Relaxed structures: I-4 Ni3P(110) on Pm-3m MgAg(100)

4 cells of Ni3P(110) on 10 of MgAg(100), with [1-1-1] along [010]; the film is strained by +3.1% and −3.0% in the plane and +0.1% along its normal. The learned potential PET-MAD placed the film on the substrate, for up to three pairs of terminations. DFT then relaxed up to 6 Å on each side of the interface, with the rest of the substrate held and the rest of the film rigid, and the same atoms of each slab alone.

The interface (40 Ag, 40 Mg, 96 Ni and 32 P atoms), relaxed in r2SCAN+rVV10:
208
Lattice="6.5716 0 0 0 16.4291 0 0 0 38.4" pbc="T T F"
Ag 1.641 1.643 7.089
Ag 4.927 1.643 7.089
Ag 1.641 4.929 7.089
Ag 4.927 4.929 7.089
Ag 1.641 8.215 7.089
Ag 4.927 8.215 7.089
Ag 1.641 11.501 7.089
Ag 4.927 11.501 7.089
Ag 1.641 14.786 7.089
Ag 4.927 14.786 7.089
Mg 3.284 -0.001 8.635
Mg 6.57 -0.001 8.635
Mg 3.284 3.285 8.635
Mg 6.57 3.285 8.635
Mg 3.284 6.571 8.635
Mg 6.57 6.571 8.635
Mg 3.284 9.857 8.635
Mg 6.57 9.857 8.635
Mg 3.284 13.142 8.635
Mg 6.57 13.142 8.635
Ag 1.641 1.644 10.299
Ag 4.927 1.644 10.299
Ag 1.641 4.93 10.299
Ag 4.927 4.93 10.299
Ag 1.641 8.215 10.299
Ag 4.927 8.215 10.299
Ag 1.641 11.501 10.299
Ag 4.927 11.501 10.299
Ag 1.641 14.787 10.299
Ag 4.927 14.787 10.299
Mg 0 0 11.915
Mg 3.286 0 11.915
Mg 0 3.286 11.915
Mg 3.286 3.286 11.915
Mg 0 6.572 11.915
Mg 3.286 6.572 11.915
Mg 0 9.857 11.915
Mg 3.286 9.857 11.915
Mg 0 13.143 11.915
Mg 3.286 13.143 11.915
Ag 1.643 1.643 13.558
Ag 4.929 1.643 13.558
Ag 1.643 4.929 13.558
Ag 4.929 4.929 13.558
Ag 1.643 8.214 13.558
Ag 4.929 8.214 13.558
Ag 1.643 11.5 13.558
Ag 4.929 11.5 13.558
Ag 1.643 14.786 13.558
Ag 4.929 14.786 13.558
Mg 6.569 13.127 15.146
Mg 3.287 0.01 15.194
Mg 6.561 0.06 15.194
Mg 3.294 3.254 15.211
Mg 6.558 3.344 15.229
Mg 0.002 6.548 15.233
Mg 3.267 6.533 15.186
Mg 6.538 9.819 15.188
Mg 3.308 9.87 15.171
Mg 3.291 13.164 15.196
Ag 1.635 11.477 16.659
Ag 5.021 14.79 16.703
Ag 1.589 1.7 16.758
Ag 4.842 4.918 16.832
Ag 1.698 8.192 16.773
Ag 4.799 8.174 16.793
Ag 4.966 11.526 16.842
Ag 1.533 14.808 16.792
Ag 4.949 1.692 16.924
Ag 1.77 4.875 16.946
Mg 3.217 0.128 18.25
Mg 6.487 6.427 18.353
Mg 6.525 9.68 18.364
Mg 3.398 13.308 18.381
Mg 6.566 3.12 18.548
Mg 3.212 10.178 18.488
Mg 0.212 12.85 18.509
Mg 3.52 3.528 18.819
Mg 6.314 16.052 18.82
Mg 3.131 7.186 18.903
Ni 4.83 1.441 20.145
Ni 4.755 11.812 20.245
Ni 1.459 3.706 20.503
Ni 6.402 7.805 20.454
Ni 1.633 9.535 20.509
Ni 5.757 5.086 20.605
Ni 3.037 16.007 20.578
Ni 0.79 1.101 20.657
Ni 3.25 5.409 20.658
Ni 4.149 9.173 20.677
Ni 2.365 13.394 20.73
Ni 6.424 13.728 20.715
P 2.808 1.804 20.796
P 1.178 5.941 20.818
P 6.127 10.05 20.862
P 4.376 14.161 20.867
P 6.107 2.893 21.211
P 2.881 11.154 21.2
P 4.545 7 21.267
P 1.117 15.315 21.256
Ni 5.537 15.923 21.538
Ni 4.007 3.397 21.633
Ni 2.378 7.567 21.631
Ni 0.726 11.694 21.589
Ni 6.505 6.601 22.546
Ni 4.849 10.754 22.515
Ni 1.582 2.498 22.579
Ni 3.183 14.819 22.63
Ni 3.551 0.858 22.695
Ni 1.898 4.931 22.74
Ni 0.266 9.042 22.715
Ni 5.137 13.127 22.727
Ni 5.759 1.64 22.996
Ni 4.131 5.722 23.047
Ni 2.488 9.842 22.987
Ni 0.818 13.951 23.038
Ni 1.083 0.025 23.126
Ni 6.037 4.116 23.098
Ni 4.391 8.229 23.128
Ni 2.723 12.33 23.112
Ni 3.597 3.329 24.036
Ni 1.952 7.429 24.027
Ni 0.303 11.539 24.005
Ni 5.243 15.651 23.998
P 0.655 5.639 24.35
P 5.574 9.753 24.331
P 2.31 1.532 24.352
P 3.949 13.852 24.371
P 5.541 2.869 24.882
Ni 1.137 3.407 24.89
P 3.893 6.976 24.901
Ni 6.07 7.505 24.888
P 2.243 11.078 24.881
Ni 4.418 11.614 24.879
P 0.6 15.19 24.898
Ni 2.773 15.741 24.901
Ni 0.275 1.019 25.271
Ni 4.301 1.154 25.27
Ni 5.213 5.112 25.273
Ni 2.652 5.26 25.283
Ni 3.553 9.234 25.269
Ni 0.997 9.37 25.269
Ni 1.919 13.337 25.273
Ni 5.939 13.465 25.279
Ni 2.224 1.687 26.604
Ni 0.582 5.795 26.604
Ni 5.51 9.902 26.604
Ni 3.867 14.009 26.604
Ni 4.061 3.395 26.675
Ni 2.418 7.502 26.675
Ni 0.775 11.61 26.675
Ni 5.704 15.717 26.675
Ni 6.487 3.003 26.977
P 1.952 3.913 26.993
Ni 4.844 7.11 26.977
P 0.309 8.021 26.993
Ni 3.201 11.217 26.977
P 5.238 12.128 26.993
Ni 1.558 15.325 26.977
P 3.595 16.235 26.993
P 0.396 0.843 27.565
P 5.324 4.95 27.565
P 3.682 9.057 27.565
P 2.039 13.165 27.565
Ni 4.769 1.37 27.889
Ni 3.126 5.477 27.889
Ni 1.483 9.585 27.889
Ni 6.412 13.692 27.889
Ni 2.392 0.443 28.758
Ni 0.749 4.55 28.758
Ni 5.678 8.657 28.758
Ni 4.035 12.765 28.758
Ni 2.645 2.894 28.88
Ni 1.002 7.002 28.88
Ni 5.931 11.109 28.88
Ni 4.288 15.216 28.88
Ni 4.896 3.66 29.225
Ni 3.253 7.767 29.225
Ni 1.61 11.874 29.225
Ni 6.538 15.982 29.225
Ni 0.249 2.065 29.311
Ni 5.178 6.172 29.311
Ni 3.535 10.279 29.311
Ni 1.892 14.387 29.311
Ni 4.431 1.272 30.282
Ni 2.788 5.379 30.282
Ni 1.145 9.486 30.282
Ni 6.074 13.593 30.282
P 1.481 3.645 30.699
P 6.41 7.752 30.699
P 4.767 11.859 30.699
P 3.124 15.967 30.699
Ni 1.885 1.372 31.027
Ni 0.242 5.479 31.027
Ni 5.17 9.586 31.027
Ni 3.527 13.693 31.027
P 6.379 0.801 31.2
P 4.736 4.908 31.2
P 3.093 9.015 31.2
P 1.45 13.122 31.2
Ni 3.506 3.197 31.254
Ni 1.863 7.304 31.254
Ni 0.22 11.411 31.254
Ni 5.148 15.519 31.254
Ni 6.072 3.042 31.374
Ni 4.429 7.15 31.374
Ni 2.786 11.257 31.374
Ni 1.143 15.364 31.374

The strained slab of I-4 Ni3P(110) alone (96 Ni and 32 P atoms), relaxed in r2SCAN+rVV10:
128
Lattice="6.5716 0 0 0 16.4291 0 0 0 24" pbc="T T F"
Ni 1.336 3.691 6.571
Ni 6.266 7.798 6.57
Ni 4.623 11.905 6.57
Ni 2.979 16.012 6.57
Ni 4.787 1.343 6.669
P 2.719 1.86 6.733
Ni 3.144 5.451 6.668
P 1.077 5.968 6.733
Ni 1.502 9.558 6.668
P 6.006 10.075 6.732
Ni 6.43 13.665 6.669
P 4.362 14.181 6.733
Ni 0.735 1.047 6.885
Ni 5.664 5.154 6.884
Ni 4.022 9.261 6.884
Ni 2.378 13.369 6.885
P 6.007 2.964 7.225
P 4.365 7.071 7.226
P 2.723 11.178 7.226
P 1.079 15.285 7.226
Ni 3.87 3.463 7.656
Ni 2.228 7.57 7.657
Ni 0.585 11.677 7.657
Ni 5.513 15.784 7.657
Ni 1.57 2.525 8.638
Ni 6.498 6.632 8.638
Ni 4.855 10.739 8.638
Ni 3.212 14.846 8.638
Ni 3.487 0.852 8.726
Ni 1.844 4.959 8.725
Ni 0.201 9.066 8.725
Ni 5.13 13.173 8.726
Ni 5.743 1.631 9.035
Ni 4.1 5.738 9.035
Ni 2.457 9.845 9.036
Ni 0.814 13.953 9.036
Ni 1.076 0.006 9.161
Ni 6.004 4.114 9.16
Ni 4.361 8.221 9.16
Ni 2.718 12.328 9.161
Ni 3.588 3.338 10.067
Ni 1.945 7.445 10.068
Ni 0.302 11.552 10.067
Ni 5.231 15.659 10.068
P 2.296 1.538 10.388
P 0.653 5.644 10.388
P 5.581 9.752 10.388
P 3.938 13.859 10.388
P 5.529 2.867 10.92
Ni 1.127 3.415 10.937
P 3.886 6.975 10.92
Ni 6.056 7.521 10.937
P 2.243 11.082 10.921
Ni 4.413 11.629 10.937
P 0.6 15.189 10.921
Ni 2.77 15.736 10.937
Ni 0.26 1.024 11.306
Ni 4.282 1.159 11.321
Ni 5.189 5.131 11.306
Ni 2.639 5.266 11.321
Ni 3.546 9.238 11.306
Ni 0.997 9.373 11.321
Ni 1.903 13.345 11.307
Ni 5.925 13.48 11.321
Ni 2.21 1.692 12.641
Ni 0.568 5.8 12.641
Ni 5.496 9.907 12.641
Ni 3.853 14.014 12.641
Ni 4.047 3.4 12.712
Ni 2.404 7.507 12.712
Ni 0.761 11.614 12.712
Ni 5.689 15.722 12.712
Ni 6.473 3.008 13.013
P 1.938 3.918 13.03
Ni 4.83 7.115 13.013
P 0.295 8.026 13.03
Ni 3.187 11.222 13.013
P 5.224 12.133 13.03
Ni 1.544 15.33 13.013
P 3.581 16.24 13.03
P 0.382 0.848 13.602
P 5.31 4.955 13.602
P 3.668 9.062 13.602
P 2.025 13.169 13.602
Ni 4.755 1.375 13.926
Ni 3.112 5.482 13.926
Ni 1.469 9.589 13.926
Ni 6.398 13.697 13.926
Ni 2.378 0.448 14.794
Ni 0.735 4.555 14.794
Ni 5.664 8.662 14.794
Ni 4.021 12.77 14.794
Ni 2.631 2.899 14.917
Ni 0.988 7.006 14.917
Ni 5.917 11.114 14.917
Ni 4.274 15.221 14.917
Ni 0.235 2.07 15.348
Ni 4.882 3.665 15.262
Ni 5.164 6.177 15.348
Ni 3.239 7.772 15.262
Ni 3.521 10.284 15.348
Ni 1.596 11.879 15.262
Ni 1.878 14.392 15.348
Ni 6.524 15.987 15.262
Ni 4.417 1.276 16.319
Ni 2.774 5.384 16.319
Ni 1.131 9.491 16.319
Ni 6.06 13.598 16.319
P 1.467 3.65 16.736
P 6.396 7.757 16.736
P 4.753 11.864 16.736
P 3.11 15.972 16.736
Ni 1.871 1.377 17.064
Ni 0.228 5.484 17.064
Ni 5.156 9.591 17.064
Ni 3.514 13.698 17.064
P 6.365 0.805 17.237
P 4.722 4.913 17.237
P 3.079 9.02 17.237
P 1.436 13.127 17.237
Ni 3.492 3.202 17.291
Ni 1.849 7.309 17.291
Ni 0.206 11.416 17.291
Ni 5.134 15.524 17.291
Ni 6.058 3.047 17.41
Ni 4.415 7.155 17.41
Ni 2.772 11.262 17.41
Ni 1.129 15.369 17.41

The interface (40 Ag, 40 Mg, 96 Ni and 32 P atoms), relaxed in r2SCAN+rVV10:
208
Lattice="6.5716 0 0 0 16.4291 0 0 0 38.4" pbc="T T F"
Mg -0.001 0 7.164
Mg 3.285 0 7.164
Mg -0.001 3.285 7.164
Mg 3.285 3.285 7.164
Mg -0.001 6.571 7.164
Mg 3.285 6.571 7.164
Mg -0.001 9.857 7.164
Mg 3.285 9.857 7.164
Mg -0.001 13.143 7.164
Mg 3.285 13.143 7.164
Ag 1.643 1.644 8.71
Ag 4.929 1.644 8.71
Ag 1.643 4.93 8.71
Ag 4.929 4.93 8.71
Ag 1.643 8.215 8.71
Ag 4.929 8.215 8.71
Ag 1.643 11.501 8.71
Ag 4.929 11.501 8.71
Ag 1.643 14.787 8.71
Ag 4.929 14.787 8.71
Mg 0 0 10.378
Mg 3.286 0 10.378
Mg 0 3.285 10.378
Mg 3.286 3.285 10.378
Mg 0 6.571 10.378
Mg 3.286 6.571 10.378
Mg 0 9.857 10.378
Mg 3.286 9.857 10.378
Mg 0 13.143 10.378
Mg 3.286 13.143 10.378
Ag 1.643 1.643 11.977
Ag 4.929 1.643 11.977
Ag 1.643 4.929 11.977
Ag 4.929 4.929 11.977
Ag 1.643 8.214 11.977
Ag 4.929 8.214 11.977
Ag 1.643 11.5 11.977
Ag 4.929 11.5 11.977
Ag 1.643 14.786 11.977
Ag 4.929 14.786 11.977
Mg 0 0 13.62
Mg 3.286 0 13.62
Mg 0 3.286 13.62
Mg 3.286 3.286 13.62
Mg 0 6.572 13.62
Mg 3.286 6.572 13.62
Mg 0 9.857 13.62
Mg 3.286 9.857 13.62
Mg 0 13.143 13.62
Mg 3.286 13.143 13.62
Ag 1.677 8.189 15.249
Ag 4.913 8.205 15.238
Ag 1.623 11.516 15.197
Ag 4.943 11.507 15.219
Ag 1.651 14.799 15.186
Ag 1.709 4.851 15.329
Ag 4.834 4.894 15.276
Ag 4.937 14.878 15.306
Ag 4.911 1.616 15.38
Ag 1.642 1.691 15.395
Mg 6.566 6.578 16.733
Mg 3.275 13.125 16.695
Mg 3.286 9.828 16.778
Mg 0.025 9.925 16.761
Mg 0.002 13.153 16.884
Mg 6.472 3.397 16.951
Mg 3.288 6.548 16.987
Mg 0.187 16.218 17.02
Mg 3.148 0.021 17.053
Mg 3.309 3.338 17.243
Ag 1.706 11.454 18.246
Ag 5.157 1.487 18.26
Ag 1.563 8.229 18.32
Ag 5.089 8.38 18.306
Ag 4.785 11.491 18.337
Ag 4.766 14.727 18.298
Ag 1.393 4.971 18.454
Ag 1.421 1.76 18.64
Ag 1.875 14.348 18.671
Ag 5.11 5.612 18.821
Ni 6.175 3.567 20.184
Ni 1.136 9.981 20.34
Ni 6.176 14 20.285
Ni 2.795 5.93 20.365
Ni 1.127 16.008 20.38
Ni 4.243 1.874 20.496
Ni 3.018 11.822 20.461
Ni 2.1 3.305 20.64
Ni 0.49 7.276 20.583
Ni 4.569 7.635 20.634
Ni 3.676 15.613 20.574
P 4.121 4.059 20.699
Ni 5.5 11.417 20.748
P 0.918 12.242 20.709
P 5.656 16.417 20.701
P 2.496 8.161 20.759
P 2.398 1.063 21.173
P 0.88 5.116 21.152
P 5.839 9.243 21.193
P 4.245 13.422 21.165
Ni 0.267 1.651 21.497
Ni 2.021 13.947 21.493
Ni 5.341 5.604 21.601
Ni 3.678 9.808 21.551
Ni 4.5 0.613 22.503
Ni 2.907 4.739 22.486
Ni 1.241 8.833 22.467
Ni 6.221 12.99 22.483
Ni 4.87 3.082 22.605
Ni 1.592 11.27 22.596
Ni 6.474 15.398 22.564
Ni 3.212 7.15 22.662
Ni 0.512 3.853 22.924
Ni 3.822 12.078 22.918
Ni 2.125 16.175 22.924
Ni 2.413 2.245 23.035
Ni 0.783 6.339 23.037
Ni 5.451 7.949 22.979
Ni 4.045 14.578 23.026
Ni 5.72 10.455 23.073
Ni 6.567 1.442 23.922
Ni 3.277 9.656 23.943
Ni 1.643 13.778 23.923
Ni 4.917 5.55 23.975
P 3.632 3.751 24.262
P 1.975 7.865 24.27
P 0.35 11.976 24.257
P 5.284 16.076 24.258
P 1.933 0.985 24.805
Ni 4.106 1.523 24.807
P 0.296 5.089 24.809
Ni 2.467 5.627 24.81
P 5.218 9.205 24.829
Ni 0.831 9.733 24.811
P 3.575 13.311 24.802
Ni 5.747 13.85 24.798
Ni 1.605 3.239 25.19
Ni 5.624 3.372 25.188
Ni 6.531 7.345 25.2
Ni 3.975 7.488 25.203
Ni 4.88 11.47 25.193
Ni 2.332 11.598 25.188
Ni 3.246 15.566 25.186
Ni 0.692 15.698 25.187
Ni 3.554 3.914 26.521
Ni 1.911 8.021 26.521
Ni 0.268 12.128 26.521
Ni 5.197 16.236 26.521
Ni 0.461 1.514 26.592
Ni 5.39 5.622 26.592
Ni 3.747 9.729 26.592
Ni 2.104 13.836 26.592
Ni 2.888 1.122 26.893
P 4.924 2.033 26.91
Ni 1.245 5.229 26.893
P 3.281 6.14 26.91
Ni 6.173 9.337 26.893
P 1.638 10.247 26.91
Ni 4.53 13.444 26.893
P 6.567 14.354 26.91
P 1.725 3.069 27.482
P 0.082 7.177 27.482
P 5.011 11.284 27.482
P 3.368 15.391 27.482
Ni 6.098 3.596 27.806
Ni 4.455 7.704 27.806
Ni 2.812 11.811 27.806
Ni 1.169 15.918 27.806
Ni 3.721 2.669 28.674
Ni 2.079 6.777 28.674
Ni 0.436 10.884 28.674
Ni 5.364 14.991 28.674
Ni 5.617 1.014 28.797
Ni 3.974 5.121 28.797
Ni 2.331 9.228 28.797
Ni 0.688 13.335 28.797
Ni 1.296 1.779 29.142
Ni 6.225 5.886 29.142
Ni 4.582 9.994 29.142
Ni 2.939 14.101 29.142
Ni 3.221 0.184 29.228
Ni 1.578 4.291 29.228
Ni 6.507 8.399 29.228
Ni 4.864 12.506 29.228
Ni 5.76 3.498 30.199
Ni 4.117 7.605 30.199
Ni 2.474 11.713 30.199
Ni 0.832 15.82 30.199
P 4.453 1.764 30.616
P 2.81 5.871 30.616
P 1.167 9.979 30.616
P 6.096 14.086 30.616
Ni 3.214 3.598 30.944
Ni 1.571 7.705 30.944
Ni 6.5 11.813 30.944
Ni 4.857 15.92 30.944
P 1.136 3.027 31.117
P 6.065 7.134 31.117
P 4.422 11.242 31.117
P 2.779 15.349 31.117
Ni 6.478 1.316 31.17
Ni 4.835 5.423 31.17
Ni 3.192 9.531 31.17
Ni 1.549 13.638 31.17
Ni 2.472 1.162 31.29
Ni 0.829 5.269 31.29
Ni 5.758 9.376 31.29
Ni 4.115 13.483 31.29
